Relaxed structures from a DFT study of these cases:
- bis(cyclopentadienyl)ruthenium adsorbed on 4H-SiC(0001), with one H on each top Si atom
- the reaction Si-H* + RuCp2 → Si-Ru(C5H5)* + CpH (RuCp2 = bis(cyclopentadienyl)ruthenium) on 4H-SiC(0001), with one H on each top Si atom

They can include metastable forms and reference structures, such as a clean host or a free molecule. Learned potentials proposed many of the starting structures, and made any amorphous part.

A slab (C58H34RuSi48), relaxed in r2SCAN+rVV10 with the first 36 atoms held:
141
Lattice="10.6518 0 0 -5.3259 9.2248 0 0 0 32.5" pbc="T T F"
H 0 0 6
H 5.326 0 6
H 2.663 1.537 6
H 7.989 1.537 6
H 0 3.075 6
H 5.326 3.075 6
H -2.663 4.612 6
H 2.663 4.612 6
H 0 6.15 6
H 5.326 6.15 6
H -2.663 7.687 6
H 2.663 7.687 6
C 0 0 7.098
C 5.326 0 7.098
C 2.663 1.537 7.098
C 7.989 1.537 7.098
C 0 3.075 7.098
C 5.326 3.075 7.098
C -2.663 4.612 7.098
C 2.663 4.612 7.098
C 0 6.15 7.098
C 5.326 6.15 7.098
C -2.663 7.687 7.098
C 2.663 7.687 7.098
Si 3.551 0 7.729
Si 8.876 0 7.729
Si 0.888 1.537 7.729
Si 6.214 1.537 7.729
Si -1.775 3.075 7.729
Si 3.551 3.075 7.729
Si 0.888 4.612 7.729
Si 6.214 4.612 7.729
Si -1.775 6.15 7.729
Si 3.551 6.15 7.729
Si -4.438 7.687 7.729
Si 0.888 7.687 7.729
C 3.551 0 9.617
C 8.877 0 9.617
C 0.888 1.537 9.617
C 6.214 1.537 9.617
C -1.775 3.075 9.617
C 3.551 3.075 9.617
C 0.888 4.612 9.617
C 6.214 4.612 9.617
C -1.775 6.15 9.617
C 3.551 6.15 9.617
C -4.438 7.687 9.617
C 0.888 7.687 9.617
Si 0 0 10.245
Si 5.326 0 10.246
Si 2.663 1.537 10.246
Si 7.989 1.538 10.246
Si 0 3.075 10.246
Si 5.326 3.075 10.246
Si -2.663 4.612 10.246
Si 2.663 4.612 10.246
Si 0 6.15 10.246
Si 5.326 6.15 10.246
Si -2.663 7.687 10.246
Si 2.663 7.687 10.246
C 0 0 12.128
C 5.326 0 12.129
C 2.663 1.538 12.129
C 7.989 1.538 12.129
C 0 3.075 12.129
C 5.326 3.075 12.13
C -2.663 4.612 12.13
C 2.663 4.612 12.129
C 0 6.15 12.13
C 5.326 6.15 12.129
C -2.663 7.687 12.129
C 2.663 7.687 12.129
Si 1.775 0 12.763
Si 7.101 0 12.764
Si -0.887 1.537 12.762
Si 4.439 1.537 12.764
Si 1.776 3.075 12.764
Si 7.102 3.075 12.765
Si -0.888 4.612 12.765
Si 4.438 4.612 12.764
Si -3.55 6.149 12.764
Si 1.776 6.15 12.764
Si -0.887 7.687 12.764
Si 4.438 7.688 12.763
C 1.775 0.001 14.655
C 7.101 -0.001 14.656
C -0.887 1.537 14.653
C 4.438 1.537 14.656
C 1.776 3.075 14.656
C 7.102 3.075 14.658
C -0.887 4.612 14.658
C 4.438 4.613 14.657
C -3.55 6.149 14.656
C 1.776 6.15 14.655
C -0.888 7.688 14.656
C 4.438 7.688 14.654
Si 0 0 15.272
Si 5.326 0 15.274
Si 2.663 1.537 15.274
Si 7.99 1.536 15.269
Si 0.001 3.074 15.27
Si 5.326 3.074 15.274
Si -2.662 4.612 15.28
Si 2.663 4.613 15.274
Si 0.001 6.15 15.273
Si 5.326 6.151 15.269
Si -2.664 7.688 15.27
Si 2.663 7.687 15.273
H 0 0.001 16.763
H 5.326 0.001 16.766
H 2.663 1.536 16.764
H 7.999 1.529 16.76
H 0.001 3.063 16.76
H 5.321 3.073 16.763
H -2.662 4.615 16.773
H 2.662 4.613 16.766
H 0.006 6.154 16.762
H 5.324 6.161 16.759
H -2.671 7.693 16.76
H 2.664 7.687 16.764
H 7.119 2.591 18.587
H -0.374 4.413 18.588
H 5.771 4.928 18.637
H -1.71 6.758 18.652
C 6.818 3.132 19.471
C 6.105 4.369 19.497
C -0.69 4.94 19.475
C -1.398 6.181 19.509
Ru -2.61 4.639 20.461
C 7.057 2.731 20.821
C -0.466 4.523 20.822
C 5.903 4.734 20.863
C -1.611 6.53 20.877
H 7.568 1.834 21.135
H 0.049 3.626 21.13
H 5.39 5.616 21.215
H -2.113 7.416 21.234
C 6.491 3.721 21.681
C -1.035 5.505 21.689
H 6.503 3.705 22.76
H -1.028 5.48 22.767

A slab (C58H34RuSi48), relaxed in r2SCAN+rVV10 with the first 36 atoms held:
141
Lattice="10.6518 0 0 -5.3259 9.2248 0 0 0 32.5" pbc="T T F"
H 0 0 6
H 5.326 0 6
H 2.663 1.537 6
H 7.989 1.537 6
H 0 3.075 6
H 5.326 3.075 6
H -2.663 4.612 6
H 2.663 4.612 6
H 0 6.15 6
H 5.326 6.15 6
H -2.663 7.687 6
H 2.663 7.687 6
C 0 0 7.098
C 5.326 0 7.098
C 2.663 1.537 7.098
C 7.989 1.537 7.098
C 0 3.075 7.098
C 5.326 3.075 7.098
C -2.663 4.612 7.098
C 2.663 4.612 7.098
C 0 6.15 7.098
C 5.326 6.15 7.098
C -2.663 7.687 7.098
C 2.663 7.687 7.098
Si 3.551 0 7.729
Si 8.876 0 7.729
Si 0.888 1.537 7.729
Si 6.214 1.537 7.729
Si -1.775 3.075 7.729
Si 3.551 3.075 7.729
Si 0.888 4.612 7.729
Si 6.214 4.612 7.729
Si -1.775 6.15 7.729
Si 3.551 6.15 7.729
Si -4.438 7.687 7.729
Si 0.888 7.687 7.729
C 3.551 0 9.617
C 8.877 0 9.617
C 0.888 1.537 9.617
C 6.214 1.537 9.617
C -1.775 3.075 9.617
C 3.551 3.075 9.617
C 0.888 4.612 9.617
C 6.214 4.612 9.617
C -1.775 6.15 9.617
C 3.551 6.15 9.617
C -4.438 7.687 9.617
C 0.888 7.687 9.617
Si 0 0 10.246
Si 5.326 0 10.246
Si 2.663 1.537 10.246
Si 7.989 1.537 10.246
Si 0 3.074 10.246
Si 5.326 3.075 10.246
Si -2.663 4.612 10.246
Si 2.663 4.612 10.246
Si 0 6.149 10.246
Si 5.326 6.149 10.246
Si -2.663 7.687 10.246
Si 2.663 7.687 10.246
C 0 0 12.129
C 5.326 -0.001 12.129
C 2.663 1.537 12.129
C 7.989 1.537 12.13
C 0 3.074 12.129
C 5.326 3.075 12.129
C -2.663 4.612 12.13
C 2.663 4.612 12.129
C 0 6.149 12.13
C 5.326 6.149 12.13
C -2.662 7.687 12.129
C 2.663 7.687 12.13
Si 1.776 -0.001 12.763
Si 7.102 -0.001 12.764
Si -0.887 1.537 12.764
Si 4.439 1.537 12.764
Si 1.776 3.075 12.764
Si 7.102 3.074 12.764
Si -0.887 4.612 12.764
Si 4.439 4.612 12.764
Si -3.55 6.149 12.764
Si 1.776 6.149 12.764
Si -0.887 7.687 12.764
Si 4.439 7.687 12.764
C 7.102 -0.001 14.657
C -0.887 1.537 14.657
C 4.439 1.537 14.655
C 1.775 3.075 14.654
C 7.102 3.074 14.656
C -0.887 4.612 14.657
C 4.438 4.611 14.657
C -3.55 6.149 14.657
C 1.776 6.149 14.656
C -0.888 7.687 14.656
C 4.439 7.687 14.656
C -3.55 9.224 14.653
Si 0.002 -0.001 15.273
Si 5.325 0 15.273
Si 2.663 1.537 15.276
Si 7.989 1.537 15.272
Si 0.002 3.074 15.273
Si 5.326 3.073 15.273
Si -2.663 4.612 15.272
Si 2.662 4.611 15.273
Si 0 6.15 15.272
Si 5.326 6.149 15.272
Si -2.663 7.688 15.272
Si 2.664 7.686 15.271
H 2.66 1.536 16.758
H 7.988 1.538 16.764
H 0.001 3.074 16.764
H 5.331 3.073 16.763
H 2.661 4.614 16.764
H 7.988 4.611 16.764
H 0.001 6.15 16.763
H 5.326 6.149 16.764
H -2.664 7.688 16.763
H 2.666 7.684 16.763
H -5.323 9.223 16.763
H 0 9.222 16.764
H 5.035 1.197 19.226
H 4.045 3.705 19.197
C 2.89 0.558 19.35
C 3.991 1.467 19.273
C 2.042 2.71 19.326
C 3.467 2.796 19.258
H 1.355 3.542 19.324
H 0.682 0.932 19.43
C 1.686 1.327 19.382
H -2.369 8.706 19.369
Ru 2.899 1.822 21.122
H 5.181 1.208 22.841
H 4.291 3.754 22.814
C 4.149 1.52 22.88
C 2.25 2.837 22.936
C 3.677 2.868 22.866
H 1.597 3.696 22.948
C 3.014 0.656 22.959
C 1.841 1.47 22.993
H -2.287 8.803 22.99
H 0.824 1.115 23.056

A slab (C58H34RuSi48), relaxed in r2SCAN+rVV10 with the first 36 atoms held:
141
Lattice="10.6518 0 0 -5.3259 9.2248 0 0 0 32.5" pbc="T T F"
H 0 0 6
H 5.326 0 6
H 2.663 1.537 6
H 7.989 1.537 6
H 0 3.075 6
H 5.326 3.075 6
H -2.663 4.612 6
H 2.663 4.612 6
H 0 6.15 6
H 5.326 6.15 6
H -2.663 7.687 6
H 2.663 7.687 6
C 0 0 7.098
C 5.326 0 7.098
C 2.663 1.537 7.098
C 7.989 1.537 7.098
C 0 3.075 7.098
C 5.326 3.075 7.098
C -2.663 4.612 7.098
C 2.663 4.612 7.098
C 0 6.15 7.098
C 5.326 6.15 7.098
C -2.663 7.687 7.098
C 2.663 7.687 7.098
Si 3.551 0 7.729
Si 8.876 0 7.729
Si 0.888 1.537 7.729
Si 6.214 1.537 7.729
Si -1.775 3.075 7.729
Si 3.551 3.075 7.729
Si 0.888 4.612 7.729
Si 6.214 4.612 7.729
Si -1.775 6.15 7.729
Si 3.551 6.15 7.729
Si -4.438 7.687 7.729
Si 0.888 7.687 7.729
C 3.551 0 9.617
C 8.877 0 9.617
C 0.888 1.537 9.617
C 6.214 1.537 9.617
C -1.775 3.075 9.617
C 3.551 3.075 9.617
C 0.888 4.612 9.617
C 6.214 4.612 9.617
C -1.775 6.15 9.617
C 3.551 6.15 9.617
C -4.438 7.687 9.617
C 0.888 7.687 9.617
Si 0 0 10.246
Si 5.326 0 10.246
Si 2.663 1.537 10.246
Si 7.989 1.537 10.246
Si 0 3.075 10.246
Si 5.326 3.075 10.246
Si -2.663 4.612 10.246
Si 2.663 4.612 10.246
Si 0 6.15 10.246
Si 5.326 6.15 10.246
Si -2.663 7.687 10.246
Si 2.663 7.687 10.246
C 0 0 12.13
C 5.326 0 12.13
C 2.663 1.537 12.13
C 7.989 1.537 12.129
C 0 3.075 12.129
C 5.326 3.075 12.129
C -2.663 4.612 12.129
C 2.663 4.612 12.129
C 0 6.15 12.129
C 5.326 6.15 12.129
C -2.663 7.687 12.129
C 2.663 7.687 12.13
Si 1.776 0 12.764
Si 7.101 0 12.764
Si -0.888 1.537 12.764
Si 4.439 1.537 12.764
Si 1.776 3.075 12.764
Si 7.102 3.075 12.763
Si -0.887 4.612 12.764
Si 4.439 4.612 12.764
Si -3.55 6.15 12.764
Si 1.776 6.15 12.764
Si -0.888 7.687 12.764
Si 4.439 7.687 12.764
C 1.775 0 14.657
C 7.101 0 14.657
C -0.888 1.537 14.656
C 4.439 1.537 14.657
C 1.776 3.075 14.656
C 7.101 3.075 14.654
C -0.887 4.612 14.655
C 4.439 4.612 14.657
C 1.776 6.15 14.656
C -3.551 6.15 14.654
C -0.888 7.687 14.657
C 4.439 7.687 14.657
Si 0 0 15.272
Si 5.326 -0.001 15.272
Si 2.663 1.537 15.272
Si 7.988 1.539 15.272
Si 0 3.075 15.273
Si 5.328 3.075 15.272
Si -2.663 4.613 15.276
Si 2.663 4.612 15.272
Si 0 6.149 15.273
Si 5.328 6.149 15.273
Si -2.664 7.686 15.273
Si 2.663 7.687 15.272
H 0 0 16.764
H 5.326 -0.001 16.764
H 2.663 1.537 16.763
H 7.986 1.538 16.763
H 0.001 3.072 16.763
H 5.328 3.074 16.763
H 2.662 4.612 16.764
H 7.986 4.613 16.758
H 0.005 6.15 16.763
H 5.328 6.149 16.764
H -2.666 7.687 16.764
H 2.663 7.687 16.763
H -0.173 4.397 19.185
H -1.401 6.797 19.241
H 8.58 2.484 19.296
C 8.409 3.549 19.31
C -1.237 4.563 19.25
C -1.888 5.834 19.28
H 6.176 3.703 19.422
C 7.135 4.195 19.376
C 7.355 5.607 19.358
H 6.591 6.369 19.388
Ru -2.337 4.755 21.119
H 0.031 4.409 22.795
H 8.789 2.492 22.905
C -2.037 3.557 22.911
C -1.034 4.572 22.853
C -1.688 5.842 22.891
H -1.204 6.806 22.866
H 6.384 3.704 23.044
C 7.34 4.199 22.985
C -3.095 5.611 22.973
H 6.791 6.37 23.021

A slab (C58H34RuSi48), relaxed in r2SCAN+rVV10 with the first 36 atoms held:
141
Lattice="10.6518 0 0 -5.3259 9.2248 0 0 0 32.5" pbc="T T F"
H 0 0 6
H 5.326 0 6
H 2.663 1.537 6
H 7.989 1.537 6
H 0 3.075 6
H 5.326 3.075 6
H -2.663 4.612 6
H 2.663 4.612 6
H 0 6.15 6
H 5.326 6.15 6
H -2.663 7.687 6
H 2.663 7.687 6
C 0 0 7.098
C 5.326 0 7.098
C 2.663 1.537 7.098
C 7.989 1.537 7.098
C 0 3.075 7.098
C 5.326 3.075 7.098
C -2.663 4.612 7.098
C 2.663 4.612 7.098
C 0 6.15 7.098
C 5.326 6.15 7.098
C -2.663 7.687 7.098
C 2.663 7.687 7.098
Si 3.551 0 7.729
Si 8.876 0 7.729
Si 0.888 1.537 7.729
Si 6.214 1.537 7.729
Si -1.775 3.075 7.729
Si 3.551 3.075 7.729
Si 0.888 4.612 7.729
Si 6.214 4.612 7.729
Si -1.775 6.15 7.729
Si 3.551 6.15 7.729
Si -4.438 7.687 7.729
Si 0.888 7.687 7.729
C 3.551 0 9.617
C 8.877 0 9.617
C 0.888 1.537 9.617
C 6.214 1.537 9.617
C -1.775 3.075 9.617
C 3.551 3.075 9.617
C 0.888 4.612 9.617
C 6.214 4.612 9.617
C -1.775 6.15 9.617
C 3.551 6.15 9.617
C -4.438 7.687 9.617
C 0.888 7.687 9.617
Si 0 0 10.246
Si 5.326 0 10.246
Si 2.663 1.537 10.246
Si 7.989 1.537 10.246
Si 0 3.075 10.246
Si 5.326 3.075 10.246
Si -2.663 4.612 10.246
Si 2.663 4.612 10.246
Si 0 6.15 10.246
Si 5.326 6.15 10.246
Si -2.663 7.687 10.246
Si 2.663 7.687 10.246
C 0 0 12.13
C 5.326 0 12.129
C 2.663 1.537 12.13
C 7.989 1.537 12.13
C 0 3.075 12.129
C 5.326 3.075 12.13
C -2.663 4.612 12.129
C 2.663 4.612 12.129
C 5.326 6.15 12.13
C 0 6.15 12.129
C -2.663 7.687 12.129
C 2.664 7.687 12.129
Si 1.775 0 12.765
Si 7.101 -0.001 12.764
Si -0.887 1.538 12.764
Si 4.439 1.537 12.765
Si 1.775 3.075 12.764
Si 7.102 3.075 12.764
Si -0.888 4.612 12.763
Si 4.439 4.612 12.765
Si -3.55 6.15 12.764
Si 1.776 6.15 12.763
Si -0.888 7.688 12.763
Si 4.438 7.687 12.765
C 1.775 0 14.658
C -0.887 1.538 14.656
C 4.439 1.537 14.658
C 1.775 3.075 14.656
C 7.102 3.075 14.656
C -0.887 4.613 14.654
C 4.439 4.612 14.658
C -3.55 6.15 14.656
C 1.776 6.15 14.654
C -0.888 7.688 14.654
C 4.438 7.687 14.658
C 1.775 9.223 14.655
Si 0 0 15.273
Si 2.663 1.538 15.274
Si 7.988 1.536 15.27
Si 0 3.076 15.274
Si 5.327 3.075 15.273
Si -2.662 4.612 15.274
Si 2.662 4.613 15.272
Si 5.327 6.15 15.275
Si 0.001 6.151 15.267
Si -2.662 7.687 15.271
Si 2.662 7.687 15.275
Si 0 9.224 15.275
H 0 0.002 16.765
H 2.661 1.539 16.765
H 7.985 1.529 16.758
H -0.002 3.081 16.765
H 5.327 3.076 16.764
H -2.657 4.613 16.765
H 2.661 4.613 16.763
H 5.329 6.148 16.766
H 0.005 6.157 16.754
H -2.661 7.687 16.763
H 2.658 7.684 16.766
H 0.001 9.221 16.766
H 9.621 1.675 18.616
H 7.269 3.007 18.602
H 0.788 4.843 18.644
H -1.559 6.184 18.606
C 9.067 1.999 19.484
C 7.824 2.703 19.476
C 0.216 5.151 19.506
C -1.025 5.859 19.486
Ru -1.317 3.929 20.459
C 9.447 1.789 20.845
C 7.436 2.929 20.832
C -1.433 6.072 20.838
C 0.574 4.927 20.87
H -0.316 1.28 21.183
H 6.54 3.432 21.159
H 1.461 4.42 21.217
H -2.328 6.585 21.156
C 8.439 2.364 21.678
C -0.445 5.496 21.694
H 8.433 2.366 22.757
H -0.463 5.496 22.772

A slab (C58H34RuSi48), relaxed in r2SCAN+rVV10 with the first 36 atoms held:
141
Lattice="10.6518 0 0 -5.3259 9.2248 0 0 0 32.5" pbc="T T F"
H 0 0 6
H 5.326 0 6
H 2.663 1.537 6
H 7.989 1.537 6
H 0 3.075 6
H 5.326 3.075 6
H -2.663 4.612 6
H 2.663 4.612 6
H 0 6.15 6
H 5.326 6.15 6
H -2.663 7.687 6
H 2.663 7.687 6
C 0 0 7.098
C 5.326 0 7.098
C 2.663 1.537 7.098
C 7.989 1.537 7.098
C 0 3.075 7.098
C 5.326 3.075 7.098
C -2.663 4.612 7.098
C 2.663 4.612 7.098
C 0 6.15 7.098
C 5.326 6.15 7.098
C -2.663 7.687 7.098
C 2.663 7.687 7.098
Si 3.551 0 7.729
Si 8.876 0 7.729
Si 0.888 1.537 7.729
Si 6.214 1.537 7.729
Si -1.775 3.075 7.729
Si 3.551 3.075 7.729
Si 0.888 4.612 7.729
Si 6.214 4.612 7.729
Si -1.775 6.15 7.729
Si 3.551 6.15 7.729
Si -4.438 7.687 7.729
Si 0.888 7.687 7.729
C 3.551 0 9.617
C 8.877 0 9.617
C 0.888 1.537 9.617
C 6.214 1.537 9.617
C -1.775 3.075 9.617
C 3.551 3.075 9.617
C 0.888 4.612 9.617
C 6.214 4.612 9.617
C -1.775 6.15 9.617
C 3.55 6.15 9.617
C -4.438 7.687 9.617
C 0.888 7.687 9.617
Si 0 0 10.246
Si 5.326 0 10.246
Si 2.664 1.537 10.246
Si 7.989 1.537 10.247
Si 0 3.075 10.246
Si 5.326 3.074 10.246
Si -2.662 4.612 10.245
Si 2.663 4.612 10.246
Si 0 6.149 10.246
Si 5.326 6.15 10.245
Si -2.663 7.687 10.245
Si 2.663 7.687 10.246
C 0 0 12.129
C 5.326 0 12.13
C 2.664 1.538 12.13
C 7.989 1.537 12.131
C 0 3.075 12.13
C 5.327 3.075 12.13
C -2.662 4.612 12.128
C 2.663 4.612 12.129
C 0 6.149 12.13
C 5.326 6.15 12.128
C -2.662 7.688 12.128
C 2.663 7.687 12.13
Si 1.775 0 12.763
Si 7.101 0 12.766
Si -0.887 1.537 12.766
Si 4.439 1.537 12.764
Si 1.775 3.076 12.764
Si 7.102 3.075 12.765
Si -0.888 4.612 12.765
Si 4.438 4.612 12.763
Si -3.55 6.149 12.761
Si 1.775 6.15 12.765
Si -0.887 7.687 12.764
Si 4.439 7.687 12.763
C -3.55 6.149 14.649
C 1.776 0 14.656
C 7.101 0 14.658
C -0.887 1.537 14.659
C 4.439 1.538 14.657
C 1.775 3.076 14.656
C 7.102 3.075 14.658
C -0.888 4.612 14.658
C 4.438 4.612 14.654
C 1.776 6.15 14.657
C -0.888 7.687 14.656
C 4.439 7.687 14.656
Si 5.325 0 15.276
Si 2.663 1.538 15.27
Si 7.989 1.538 15.275
Si 0.001 3.075 15.275
Si 5.326 3.076 15.273
Si -2.664 4.615 15.273
Si 2.664 4.612 15.275
Si 5.328 6.149 15.267
Si 0 6.15 15.273
Si -2.664 7.685 15.269
Si 2.663 7.687 15.273
Si -5.325 9.223 15.274
H 2.663 1.544 16.761
H 7.989 1.538 16.766
H 0.002 3.075 16.765
H 5.325 3.078 16.765
H -2.667 4.622 16.765
H 2.667 4.613 16.766
H 5.338 6.147 16.753
H 0 6.151 16.765
H -2.674 7.674 16.756
H 2.662 7.687 16.764
H -5.321 9.221 16.766
H -0.006 9.223 16.767
H 4.496 7.418 18.54
H -2.966 9.224 18.539
H 5.82 5.077 18.821
H -1.67 6.863 18.784
C 4.776 6.952 19.472
C -2.704 8.733 19.464
C 5.477 5.715 19.621
C -2.021 7.485 19.593
Ru -3.991 7.313 20.507
C 2.35 0.002 20.776
C 4.502 7.464 20.777
H 1.85 0.928 21.015
C 5.634 5.463 21.018
C -1.87 7.208 20.986
H 3.979 8.381 21
H -1.386 6.342 21.411
H 6.118 4.604 21.457
C 5.032 6.543 21.732
C -2.461 8.284 21.717
H 4.984 6.646 22.806
H -2.504 8.373 22.791

A slab (C53H28RuSi48), relaxed in r2SCAN+rVV10 with the first 36 atoms held:
130
Lattice="10.6518 0 0 -5.3259 9.2248 0 0 0 32.5" pbc="T T F"
H 0 0 6
H 5.326 0 6
H 2.663 1.537 6
H 7.989 1.537 6
H 0 3.075 6
H 5.326 3.075 6
H -2.663 4.612 6
H 2.663 4.612 6
H 0 6.15 6
H 5.326 6.15 6
H -2.663 7.687 6
H 2.663 7.687 6
C 0 0 7.098
C 5.326 0 7.098
C 2.663 1.537 7.098
C 7.989 1.537 7.098
C 0 3.075 7.098
C 5.326 3.075 7.098
C -2.663 4.612 7.098
C 2.663 4.612 7.098
C 0 6.15 7.098
C 5.326 6.15 7.098
C -2.663 7.687 7.098
C 2.663 7.687 7.098
Si 3.551 0 7.729
Si 8.877 0 7.729
Si 0.888 1.537 7.729
Si 6.214 1.537 7.729
Si -1.775 3.075 7.729
Si 3.551 3.075 7.729
Si 0.888 4.612 7.729
Si 6.213 4.612 7.729
Si -1.775 6.15 7.729
Si 3.551 6.15 7.729
Si -4.438 7.687 7.729
Si 0.888 7.687 7.729
C 3.551 0.003 9.614
C 0.89 1.539 9.614
C 6.213 1.539 9.628
C -1.771 3.069 9.614
C 3.553 3.079 9.618
C 0.889 4.613 9.627
C 6.215 4.61 9.614
C -1.775 6.147 9.614
C 3.548 6.15 9.613
C -4.438 7.687 9.614
C 0.88 7.688 9.614
C 3.548 9.224 9.614
Si 0 0.003 10.236
Si 2.666 1.543 10.242
Si 7.993 4.604 10.237
Si 5.324 6.146 10.238
Si -2.66 7.688 10.237
Si 2.653 7.687 10.236
Si 5.322 -0.001 10.253
Si 7.993 1.535 10.252
Si 0.001 3.071 10.253
Si 5.325 3.081 10.258
Si 2.669 4.615 10.257
Si -0.004 6.152 10.252
C 0.001 0.002 12.113
C 5.318 -0.001 12.145
C 2.669 1.547 12.123
C 7.996 1.532 12.144
C 0.003 3.067 12.144
C 2.674 4.618 12.15
C 7.996 4.597 12.11
C 5.326 6.15 12.112
C -0.008 6.153 12.143
C -2.661 7.689 12.113
C 2.646 7.686 12.108
C 5.326 3.087 12.151
Si 1.779 0.005 12.73
Si 7.106 6.138 12.721
Si 4.425 7.686 12.717
Si -0.878 1.523 12.788
Si 4.439 1.546 12.774
Si 1.782 3.079 12.772
Si 7.105 3.072 12.769
Si -0.888 4.607 12.765
Si 4.453 4.638 12.812
Si 1.77 6.152 12.766
Si -0.904 7.688 12.787
Si 1.771 9.222 12.766
C 1.783 0.01 14.605
C -3.529 6.124 14.572
C 4.403 7.694 14.567
C -0.865 1.503 14.719
C 4.44 1.553 14.67
C 1.788 3.082 14.667
C 7.11 3.067 14.664
C -0.881 4.6 14.658
C 4.471 4.67 14.746
C 1.764 6.153 14.66
C -0.927 7.689 14.719
C 1.762 9.223 14.66
Si -2.662 4.617 15.245
Si -2.759 7.668 15.245
Si 2.666 7.688 15.244
Si 5.36 9.127 15.248
Si 5.316 0.009 15.29
Si 2.662 1.536 15.263
Si 7.989 1.525 15.286
Si 0.013 3.07 15.289
Si 5.337 3.095 15.298
Si 2.672 4.63 15.292
Si -0.009 6.142 15.285
Si 5.402 6.289 15.376
H -2.661 4.641 16.736
H 2.691 7.686 16.736
H 5.336 0.029 16.783
H 2.643 1.505 16.756
H 7.96 1.523 16.78
H 5.363 3.047 16.792
H 0.022 3.099 16.782
H 2.605 4.623 16.785
H 0.006 6.116 16.779
H -2.872 7.729 16.849
H -5.131 9.122 16.856
Ru 6.073 7.519 17.367
H 4.154 5.578 18.36
C 4.906 6.276 18.692
H 6.783 5.039 18.762
C 6.297 5.992 18.896
C 4.688 7.646 19.027
H 3.744 8.164 18.967
C -3.746 7.19 19.409
C -4.725 8.197 19.518
H -2.698 7.303 19.643
H -4.571 9.207 19.863

A slab (C53H28RuSi48), relaxed in r2SCAN+rVV10 with the first 36 atoms held:
130
Lattice="10.6518 0 0 -5.3259 9.2248 0 0 0 32.5" pbc="T T F"
H 0 0 6
H 5.326 0 6
H 2.663 1.537 6
H 7.989 1.537 6
H 0 3.075 6
H 5.326 3.075 6
H -2.663 4.612 6
H 2.663 4.612 6
H 0 6.15 6
H 5.326 6.15 6
H -2.663 7.687 6
H 2.663 7.687 6
C 0 0 7.098
C 5.326 0 7.098
C 2.663 1.537 7.098
C 7.989 1.537 7.098
C 0 3.075 7.098
C 5.326 3.075 7.098
C -2.663 4.612 7.098
C 2.663 4.612 7.098
C 0 6.15 7.098
C 5.326 6.15 7.098
C -2.663 7.687 7.098
C 2.663 7.687 7.098
Si 3.551 0 7.729
Si 8.876 0 7.729
Si 0.888 1.537 7.729
Si 6.214 1.537 7.729
Si -1.775 3.075 7.729
Si 3.551 3.075 7.729
Si 0.888 4.612 7.729
Si 6.214 4.612 7.729
Si -1.775 6.15 7.729
Si 3.551 6.15 7.729
Si -4.438 7.687 7.729
Si 0.888 7.687 7.729
C 3.551 0.003 9.615
C 0.89 1.539 9.615
C 6.214 1.538 9.628
C -1.771 3.069 9.614
C 3.553 3.079 9.619
C 0.889 4.612 9.628
C 6.215 4.61 9.614
C -1.775 6.147 9.615
C 3.548 6.15 9.614
C -4.438 7.687 9.614
C 0.88 7.688 9.614
C 3.548 9.223 9.615
Si 0 0.003 10.237
Si 2.666 1.543 10.243
Si -2.659 4.604 10.236
Si 5.324 6.146 10.238
Si -2.66 7.688 10.237
Si 2.654 7.686 10.237
Si 5.322 -0.001 10.253
Si 7.993 1.535 10.252
Si 0.002 3.071 10.253
Si 5.326 3.081 10.257
Si 2.668 4.615 10.258
Si -0.004 6.152 10.252
C 0.001 0.002 12.113
C 2.668 1.547 12.123
C 7.996 1.532 12.144
C 0.003 3.067 12.145
C 7.996 4.597 12.109
C 5.326 6.149 12.112
C -0.008 6.153 12.144
C -2.661 7.689 12.113
C 2.646 7.686 12.109
C -0.008 9.223 12.145
C 5.326 3.086 12.15
C 2.673 4.618 12.151
Si 1.778 0.005 12.731
Si 7.107 6.138 12.719
Si 4.425 7.686 12.72
Si -0.879 1.523 12.787
Si 4.439 1.545 12.773
Si 1.782 3.079 12.773
Si 7.106 3.072 12.768
Si -0.888 4.607 12.766
Si 4.453 4.637 12.811
Si 1.771 6.152 12.768
Si -0.904 7.688 12.787
Si 1.771 9.222 12.766
C 1.781 0.01 14.607
C -3.529 6.123 14.569
C 4.405 7.693 14.57
C -0.866 1.504 14.719
C 4.439 1.551 14.668
C 1.788 3.083 14.669
C 7.11 3.068 14.663
C -0.882 4.6 14.659
C 4.471 4.668 14.744
C 1.765 6.154 14.664
C -0.928 7.689 14.719
C 1.762 9.224 14.659
Si -2.663 4.617 15.246
Si -2.761 7.667 15.245
Si 2.667 7.691 15.246
Si 5.357 9.13 15.244
Si 5.316 0.009 15.289
Si 2.662 1.536 15.264
Si 7.987 1.526 15.286
Si 0.013 3.071 15.29
Si 5.336 3.092 15.294
Si 2.674 4.63 15.296
Si -0.009 6.143 15.286
Si 5.404 6.283 15.375
H -2.667 4.645 16.739
H 2.692 7.704 16.738
H 5.336 0.03 16.782
H 2.645 1.505 16.756
H 7.959 1.524 16.78
H 5.36 3.034 16.787
H 0.021 3.098 16.783
H 2.616 4.625 16.789
H 0.004 6.117 16.78
H -2.862 7.757 16.847
H -5.18 9.072 16.846
Ru 6.103 7.477 17.369
H 5.997 4.768 18.443
H 3.715 6.25 18.524
C 5.914 5.804 18.729
C 4.709 6.586 18.77
H -2.634 6.345 19.235
C -3.671 6.641 19.179
C 5.063 7.886 19.255
H 4.375 8.711 19.369
C -4.199 7.915 19.557
H -3.645 8.746 19.962
